Relaxed structures from a DFT study of an O vacancy holding one H in amorphous In-Zn oxide (In:Zn = 1:3)

They can include metastable forms and reference structures, such as a clean host or a free molecule. Learned potentials proposed many of the starting structures, and made any amorphous part.

A periodic cell (HIn18O80Zn54, charge +1), relaxed in r2SCAN:
153
Lattice="12.3941 0 0 0 12.3941 0 0 0 12.3941" pbc="T T T"
Zn 8.105 9.898 0.045
Zn 9.208 0.747 0.314
Zn 10.504 7.468 0.415
Zn 1.372 8.323 0.475
O 10.029 9.314 0.46
O 8.864 2.876 0.683
Zn 8.907 4.863 0.659
Zn 1.465 12.025 0.792
O 0.703 4.736 0.874
O 8.171 11.636 0.944
O 0.61 1.42 1.129
O 6.943 5.031 1.237
O 12.177 11.113 1.231
O 5.878 1.816 1.282
O 4.589 11.695 1.312
O 6.96 9.066 1.429
Zn 6.47 12.278 1.386
In 6.491 7.083 1.545
O 12.169 7.721 1.544
O 10.088 5.919 1.683
O 3.224 4.497 1.795
Zn 4.128 1.217 1.886
Zn 7.164 3.143 2.048
Zn 2.99 6.691 2.013
O 2.5 8.772 2.046
In 1.471 3.095 2.058
O 10.085 0.899 2.243
Zn 10.272 2.803 2.229
In 11.399 9.553 2.314
Zn 3.718 10.266 2.365
Zn 11.88 0.312 2.47
In 12.162 5.76 2.475
O 2.19 11.602 2.674
O 4.833 6.722 2.79
H 1.511 10.938 2.867
O 11.965 3.506 2.968
Zn 4.752 4.696 2.992
Zn 8.034 9.203 2.971
Zn 8.878 12.035 3.031
O 2.851 1.865 3.147
O 6.994 0.108 3.317
O 8.818 3.554 3.34
O 7.864 7.199 3.306
O 1.563 6.41 3.431
O 9.69 10.187 3.365
O 5.941 3.283 3.702
In 9.109 5.591 3.657
Zn 1.496 8.429 3.77
O 4.63 9.891 4.043
O 12.393 0.079 4.331
Zn 6.07 11.097 4.272
O 11.081 5.685 4.381
Zn 4.736 7.892 4.357
Zn 2.039 0.361 4.482
Zn 6.435 1.567 4.493
Zn 3.453 2.99 4.667
O 7.433 9.746 4.833
Zn 11.987 3.869 4.902
Zn 0.271 10.459 4.91
O 4.183 4.758 4.959
Zn 8.987 2.865 5.119
O 2.901 8.041 5.188
O 1.521 3.827 5.306
Zn 7.631 7.401 5.27
In 2.331 5.863 5.372
O 9.228 12.319 5.388
Zn 6.152 4.3 5.519
Zn 11.308 7.262 5.505
In 9.465 10.118 5.519
O 7.934 5.393 5.578
O 2.039 11.067 5.62
O 5.974 0.094 5.755
O 9.57 7.963 5.796
Zn 3.522 9.856 5.764
O 3.227 1.466 5.882
O 10.721 2.743 5.88
O 7.349 2.572 5.984
O 5.853 7.666 6.014
In 11.163 0.562 6.1
O 0.542 6.843 6.331
O 11.314 10.678 6.403
Zn 6.45 9.473 6.62
Zn 7.724 12.166 6.554
In 1.75 2.58 7.048
O 0.632 0.854 7.086
In 4.529 0.349 7.234
O 4.872 10.45 7.157
O 3.101 6.162 7.365
O 8.219 9.789 7.421
Zn 5.001 6.625 7.462
Zn 1.824 7.831 7.525
Zn 1.696 11.456 7.481
O 5.984 4.872 7.584
In 8.116 5.167 7.681
Zn 7.461 1.988 7.829
Zn 9.288 8.145 7.812
Zn 10.534 3.22 7.854
Zn 11.972 6.082 7.907
O 0.352 3.97 7.979
O 10.265 5.239 8.161
O 2.42 9.471 8.237
O 10.573 1.243 8.283
Zn 11.29 10.083 8.348
O 5.617 1.767 8.423
O 7.731 12.374 8.447
O 11.067 8.143 8.514
O 8.562 3.317 8.632
O 3.033 3.105 8.68
O 3.07 12.342 8.652
Zn 4.329 9.532 8.763
O 8.166 6.945 8.879
Zn 12.277 0.567 8.95
In 2.213 5.131 8.991
O 0.407 11.123 8.965
In 5.032 3.712 9.072
O 1.013 6.85 9.086
O 5.181 7.782 9.068
Zn 8.237 10.509 9.25
Zn 0.056 3.252 9.736
Zn 9.713 0.277 9.792
O 10.1 10.72 9.779
Zn 6.564 0.588 9.926
Zn 9.681 6.113 9.925
Zn 6.921 7.913 10.082
Zn 12.151 7.848 10.165
In 1.859 10.277 10.193
In 2.898 1.227 10.346
O 0.811 1.559 10.289
O 3.958 5.292 10.314
O 1.192 4.521 10.701
O 7.338 9.665 10.679
In 8.771 3.087 10.793
O 6.271 3.451 10.766
O 3.852 9.568 10.772
O 4.988 0.453 10.945
O 8.23 1.103 10.85
In 4.16 7.4 10.933
O 10.975 3.262 11.059
O 8.518 5.14 11.161
O 11.057 6.556 11.195
O 0.472 9.208 11.36
O 10.749 0.217 11.573
Zn 6.532 5.135 11.612
O 2.385 11.827 11.551
Zn 11.94 4.912 11.736
Zn 11.049 10.655 11.731
O 6.065 6.996 11.759
Zn 4.316 11.215 11.806
Zn 11.984 1.634 11.885
Zn 5.298 2.218 11.907
O 3.349 2.57 11.945
In 2.738 4.637 12.097
O 2.748 6.859 12.387

A periodic cell (HIn18O80Zn54, charge +1), relaxed in HSE06:
153
Lattice="12.3941 0 0 0 12.3941 0 0 0 12.3941" pbc="T T T"
Zn 8.096 9.889 0.056
Zn 9.194 0.767 0.313
Zn 10.526 7.474 0.416
Zn 1.381 8.301 0.476
O 10.034 9.317 0.469
O 8.878 2.883 0.683
Zn 8.908 4.863 0.652
Zn 1.457 12.016 0.796
O 0.708 4.737 0.871
O 8.156 11.647 0.93
O 0.618 1.421 1.126
O 6.953 5.038 1.227
O 12.168 11.112 1.239
O 5.862 1.826 1.284
O 4.582 11.691 1.318
O 6.981 9.033 1.441
Zn 6.46 12.294 1.394
In 6.489 7.071 1.545
O 12.174 7.721 1.561
O 10.098 5.914 1.675
O 3.23 4.469 1.769
Zn 4.133 1.206 1.919
In 1.472 3.095 2.037
Zn 7.16 3.157 2.048
Zn 3.002 6.675 2.007
O 2.512 8.762 2.04
O 10.084 0.898 2.248
Zn 10.268 2.798 2.243
In 11.406 9.555 2.317
Zn 3.712 10.265 2.381
Zn 11.879 0.315 2.474
In 12.17 5.756 2.465
O 2.181 11.598 2.683
O 4.843 6.713 2.784
H 1.5 10.938 2.869
O 11.982 3.51 2.957
Zn 4.738 4.684 2.997
Zn 8.046 9.166 2.992
Zn 8.869 12.011 2.987
O 2.835 1.875 3.145
O 6.993 0.104 3.319
O 8.824 3.573 3.342
O 7.863 7.17 3.314
O 1.573 6.381 3.425
O 9.694 10.177 3.364
In 9.127 5.594 3.641
O 5.947 3.282 3.706
Zn 1.512 8.403 3.75
O 4.636 9.889 4.047
O 12.38 0.094 4.343
Zn 6.08 11.096 4.293
O 11.086 5.695 4.357
Zn 4.739 7.888 4.357
Zn 2.019 0.359 4.502
Zn 6.456 1.561 4.505
Zn 3.408 2.993 4.681
O 7.438 9.745 4.835
Zn 11.99 3.864 4.889
Zn 0.252 10.484 4.93
O 4.17 4.751 4.952
Zn 8.979 2.914 5.134
O 2.904 8.033 5.179
O 1.516 3.835 5.337
Zn 7.647 7.373 5.279
In 2.331 5.864 5.373
O 9.229 12.303 5.426
Zn 6.155 4.289 5.522
Zn 11.315 7.283 5.465
In 9.461 10.125 5.515
O 7.961 5.37 5.591
O 2.03 11.06 5.631
O 5.977 0.093 5.773
O 9.573 7.976 5.79
Zn 3.52 9.859 5.753
O 3.213 1.465 5.892
O 10.719 2.741 5.868
O 7.349 2.568 5.991
O 5.867 7.651 6.009
In 11.149 0.566 6.112
O 0.535 6.84 6.314
O 11.298 10.684 6.412
Zn 6.446 9.457 6.618
Zn 7.723 12.139 6.583
O 0.625 0.856 7.08
In 1.733 2.579 7.057
In 4.53 0.367 7.228
O 4.868 10.444 7.156
O 3.099 6.174 7.355
O 8.214 9.798 7.419
Zn 5.005 6.621 7.467
Zn 1.814 7.828 7.518
Zn 1.705 11.458 7.496
O 5.988 4.867 7.592
In 8.115 5.164 7.69
Zn 7.459 2.003 7.841
Zn 10.566 3.233 7.841
Zn 9.292 8.142 7.801
Zn 11.98 6.052 7.883
O 0.301 3.933 7.981
O 10.254 5.261 8.149
O 10.586 1.249 8.289
O 2.409 9.465 8.253
O 5.607 1.777 8.421
Zn 11.286 10.103 8.361
O 11.059 8.17 8.522
O 7.727 12.391 8.468
O 3.025 3.164 8.63
O 8.576 3.328 8.633
O 3.081 12.373 8.641
Zn 4.316 9.526 8.76
Zn 12.286 0.564 8.946
O 8.161 6.943 8.867
In 2.228 5.153 8.986
O 0.419 11.122 8.981
In 5.017 3.715 9.066
O 0.999 6.831 9.059
O 5.176 7.783 9.073
Zn 8.239 10.511 9.252
Zn 9.696 0.297 9.786
Zn 0.11 3.248 9.762
O 10.093 10.747 9.788
Zn 6.557 0.625 9.936
Zn 9.682 6.118 9.913
Zn 12.146 7.835 10.149
Zn 6.918 7.912 10.078
In 1.852 10.251 10.203
O 0.83 1.545 10.289
O 3.95 5.311 10.303
In 2.901 1.188 10.364
O 1.206 4.554 10.693
O 7.35 9.655 10.68
O 8.227 1.147 10.849
In 8.818 3.098 10.784
O 6.23 3.461 10.754
O 3.844 9.554 10.778
In 4.173 7.401 10.939
O 4.982 0.449 10.955
O 10.996 3.27 11.058
O 8.524 5.129 11.15
O 11.05 6.559 11.192
O 0.501 9.166 11.352
O 10.733 0.237 11.577
Zn 6.545 5.13 11.604
O 2.378 11.803 11.551
Zn 11.95 4.923 11.729
Zn 11 10.679 11.741
O 6.062 6.99 11.762
Zn 4.312 11.207 11.809
Zn 11.99 1.628 11.878
Zn 5.276 2.229 11.91
O 3.336 2.586 11.889
In 2.744 4.642 12.082
O 2.77 6.846 12.386

A periodic cell (HIn18O80Zn54, charge +1), relaxed in r2SCAN:
153
Lattice="12.3941 0 0 0 12.3941 0 0 0 12.3941" pbc="T T T"
O 10.162 9.465 0.031
Zn 9.252 0.607 0.269
Zn 10.055 7.539 0.487
Zn 1.324 8.408 0.458
O 8.765 2.807 0.744
Zn 8.85 4.785 0.736
O 0.65 4.849 0.909
O 8.166 11.561 0.973
Zn 1.776 12.105 0.989
O 8.048 8.368 1.141
O 5.162 10.686 1.099
O 0.703 1.478 1.161
O 6.866 4.93 1.25
O 5.711 1.664 1.386
Zn 6.379 12.142 1.405
In 6.547 7 1.513
O 0.21 11.175 1.601
O 9.991 5.941 1.723
O 12.078 7.909 1.678
O 3.202 4.625 1.782
In 11.15 9.849 1.826
Zn 2.953 6.773 2.035
Zn 7.098 3.053 2.076
In 1.414 3.221 2.093
O 2.387 8.812 2.101
O 10.165 0.82 2.174
Zn 4.055 1.266 2.224
Zn 10.218 2.738 2.264
Zn 3.733 10.226 2.345
Zn 12.011 0.407 2.537
In 12.068 5.835 2.467
O 2.996 12.072 2.571
O 4.854 6.803 2.722
O 11.88 3.559 2.977
Zn 4.72 4.736 2.993
Zn 8.188 8.979 2.985
Zn 8.867 12.056 3.016
O 6.997 0.14 3.303
O 2.729 2.167 3.314
Zn 0.86 8.517 3.338
O 9.725 10.198 3.28
O 8.792 3.524 3.387
O 1.498 6.518 3.47
O 7.712 7.08 3.472
O 5.893 3.294 3.724
In 9.102 5.558 3.729
O 4.692 9.828 4.061
Zn 6.099 11.093 4.222
Zn 5.003 7.865 4.343
O 0.106 0.123 4.372
Zn 2.162 0.359 4.374
O 11.083 5.784 4.397
Zn 6.39 1.571 4.506
H 2.608 8.283 4.55
O 7.48 9.735 4.711
Zn 3.44 3.119 4.825
Zn 0.361 10.478 4.85
Zn 11.967 3.943 4.911
O 4.199 4.887 4.972
Zn 8.974 2.887 5.195
Zn 11.502 7.539 5.252
O 3.154 7.985 5.294
O 9.256 12.336 5.348
O 1.474 3.905 5.417
In 2.266 5.898 5.413
Zn 7.757 7.336 5.434
In 9.492 10.146 5.46
Zn 6.159 4.305 5.559
O 2.127 11.093 5.575
O 5.961 0.076 5.74
O 7.993 5.315 5.681
O 9.656 8.003 5.788
Zn 3.645 9.968 5.756
O 3.273 1.523 5.947
O 10.735 2.772 5.882
O 7.318 2.54 6.006
In 11.206 0.587 6.084
O 5.946 7.637 6.071
O 11.353 10.705 6.326
O 0.542 6.937 6.37
Zn 6.49 9.488 6.548
Zn 7.743 12.256 6.512
O 0.658 0.798 7.12
In 1.721 2.553 7.088
O 4.949 10.463 7.181
In 4.542 0.368 7.263
O 8.238 9.806 7.339
O 3.06 6.187 7.406
Zn 4.983 6.587 7.473
Zn 1.714 11.449 7.459
O 5.978 4.842 7.639
Zn 1.801 7.852 7.628
In 8.113 5.155 7.79
Zn 9.293 8.168 7.803
Zn 7.423 2.044 7.877
Zn 10.633 3.278 7.868
Zn 11.834 6.321 7.883
O 0.291 3.853 8.061
O 10.606 1.276 8.246
O 10.266 5.279 8.243
O 2.428 9.527 8.171
Zn 11.34 10.078 8.198
O 7.709 0.026 8.42
O 5.592 1.777 8.48
O 11.052 8.177 8.57
O 2.994 3.141 8.687
O 8.591 3.304 8.692
Zn 4.347 9.495 8.721
O 3.082 12.309 8.691
O 8.18 6.98 8.915
Zn 12.279 0.568 8.964
In 2.103 5.118 8.987
O 0.386 11.107 9.006
In 4.968 3.716 9.145
O 0.953 6.87 9.137
O 5.182 7.746 9.059
Zn 8.157 10.538 9.153
O 10.053 10.788 9.507
Zn 9.661 0.329 9.67
Zn 0.051 3.203 9.86
Zn 6.555 0.615 9.964
Zn 9.659 6.127 10.002
Zn 6.887 7.92 10.088
In 1.922 10.346 10.181
O 0.832 1.5 10.336
O 3.885 5.319 10.312
Zn 12.107 7.83 10.271
In 2.924 1.18 10.407
O 7.288 9.71 10.607
O 1.111 4.573 10.746
O 3.834 9.516 10.677
O 6.232 3.405 10.822
O 8.26 1.063 10.864
In 8.783 3.059 10.854
In 4.117 7.394 10.919
O 5.01 0.426 11.019
O 10.963 3.224 11.183
O 8.498 5.114 11.22
Zn 11.14 10.613 11.168
O 10.952 6.637 11.338
O 0.474 9.29 11.319
O 10.799 0.13 11.501
Zn 6.5 5.107 11.62
O 2.499 11.798 11.632
Zn 11.852 4.951 11.778
O 6.023 6.979 11.765
Zn 4.451 11.075 11.787
Zn 12.037 1.511 11.949
O 3.341 2.665 11.858
Zn 5.231 2.199 12.005
In 2.694 4.701 12.098
Zn 8.143 9.943 12.312
O 2.683 6.941 12.39

A periodic cell (HIn18O80Zn54, charge +1), relaxed in HSE06:
153
Lattice="12.3941 0 0 0 12.3941 0 0 0 12.3941" pbc="T T T"
O 10.098 9.38 0.165
Zn 9.248 0.665 0.287
Zn 10.413 7.484 0.433
Zn 1.363 8.406 0.433
O 8.788 2.828 0.737
Zn 8.867 4.808 0.721
O 0.674 4.831 0.903
O 8.171 11.623 0.965
Zn 1.731 12.058 0.988
O 5.08 10.827 1.105
O 0.697 1.46 1.151
O 6.904 4.968 1.236
O 7.553 8.684 1.305
O 5.687 1.696 1.395
Zn 6.39 12.178 1.41
In 6.5 7.006 1.52
O 0.096 11.161 1.496
O 12.11 7.875 1.644
O 3.217 4.6 1.749
O 10.044 5.961 1.676
In 11.131 9.796 1.945
Zn 2.972 6.759 2.02
Zn 7.096 3.092 2.065
In 1.428 3.194 2.054
O 2.402 8.814 2.078
O 10.155 0.848 2.211
Zn 4.027 1.226 2.208
Zn 10.224 2.753 2.286
Zn 3.734 10.244 2.361
Zn 11.99 0.382 2.516
In 12.117 5.796 2.477
O 2.926 12.067 2.582
O 4.843 6.773 2.756
O 11.917 3.563 2.969
Zn 4.697 4.717 3.011
Zn 8.858 12.059 3.012
Zn 8.06 9.066 3.059
O 6.987 0.141 3.318
O 2.725 2.174 3.293
Zn 0.9 8.496 3.315
O 9.686 10.197 3.332
O 8.814 3.587 3.372
O 1.523 6.507 3.465
O 7.753 7.087 3.463
O 5.927 3.318 3.729
In 9.137 5.604 3.677
O 4.685 9.83 4.068
Zn 6.076 11.115 4.263
O 0.078 0.107 4.361
Zn 2.131 0.35 4.383
O 11.096 5.788 4.366
Zn 5.001 7.871 4.358
Zn 6.411 1.585 4.504
H 2.626 8.276 4.559
Zn 3.389 3.106 4.828
O 7.453 9.785 4.801
Zn 11.973 3.92 4.905
Zn 0.33 10.487 4.873
O 4.18 4.856 4.979
Zn 8.955 3.025 5.211
Zn 11.487 7.53 5.255
O 3.155 7.982 5.308
O 1.471 3.907 5.435
In 2.276 5.888 5.412
Zn 7.771 7.295 5.426
O 9.256 12.315 5.383
In 9.472 10.143 5.506
Zn 6.16 4.294 5.566
O 2.108 11.073 5.58
O 8.032 5.274 5.682
O 5.934 0.106 5.751
O 9.65 7.997 5.788
Zn 3.647 9.977 5.765
O 3.243 1.509 5.945
O 10.722 2.772 5.872
O 7.334 2.526 6.016
In 11.181 0.588 6.077
O 5.971 7.616 6.069
O 0.552 6.927 6.338
O 11.335 10.7 6.343
Zn 7.721 12.28 6.506
Zn 6.495 9.463 6.597
O 0.637 0.812 7.088
In 1.711 2.549 7.091
O 4.949 10.463 7.187
In 4.538 0.401 7.264
O 3.077 6.187 7.387
O 8.254 9.765 7.382
Zn 4.999 6.584 7.482
Zn 1.719 11.458 7.457
O 5.991 4.837 7.643
Zn 1.821 7.842 7.597
In 8.118 5.15 7.788
Zn 9.311 8.137 7.81
Zn 7.442 2.05 7.893
Zn 10.641 3.269 7.857
Zn 11.863 6.287 7.859
O 0.288 3.844 8.057
O 10.27 5.28 8.206
O 2.42 9.516 8.189
Zn 11.33 10.09 8.229
O 10.605 1.265 8.257
O 7.705 0.024 8.419
O 5.599 1.789 8.471
O 11.08 8.172 8.539
O 3.012 3.179 8.629
O 8.604 3.319 8.696
Zn 4.33 9.498 8.727
O 3.083 12.345 8.668
Zn 12.287 0.558 8.939
O 8.185 6.956 8.916
In 2.14 5.119 8.972
O 0.407 11.107 8.98
In 4.973 3.712 9.138
O 0.981 6.842 9.092
O 5.188 7.759 9.058
Zn 8.173 10.546 9.165
O 10.066 10.766 9.575
Zn 9.678 0.316 9.699
Zn 0.11 3.189 9.853
Zn 6.558 0.637 9.963
Zn 9.679 6.1 9.973
Zn 6.9 7.926 10.089
Zn 12.153 7.825 10.199
In 1.889 10.32 10.181
O 0.846 1.477 10.316
O 3.897 5.325 10.297
In 2.923 1.14 10.421
O 7.297 9.712 10.609
O 1.165 4.561 10.729
O 3.801 9.497 10.685
O 8.264 1.099 10.847
In 8.831 3.063 10.845
O 6.204 3.412 10.816
In 4.144 7.388 10.912
O 4.996 0.427 10.996
O 10.994 3.205 11.157
O 8.529 5.097 11.202
O 11.045 6.574 11.243
O 0.45 9.264 11.313
Zn 11.061 10.584 11.296
O 10.777 0.125 11.525
Zn 6.533 5.101 11.608
O 2.463 11.772 11.618
O 6.033 6.962 11.746
O 3.327 2.652 11.827
Zn 11.905 4.898 11.757
Zn 4.426 11.073 11.763
Zn 12.049 1.482 11.924
Zn 5.216 2.194 12.001
In 2.731 4.693 12.078
O 2.715 6.93 12.377
Zn 8.065 9.959 12.358
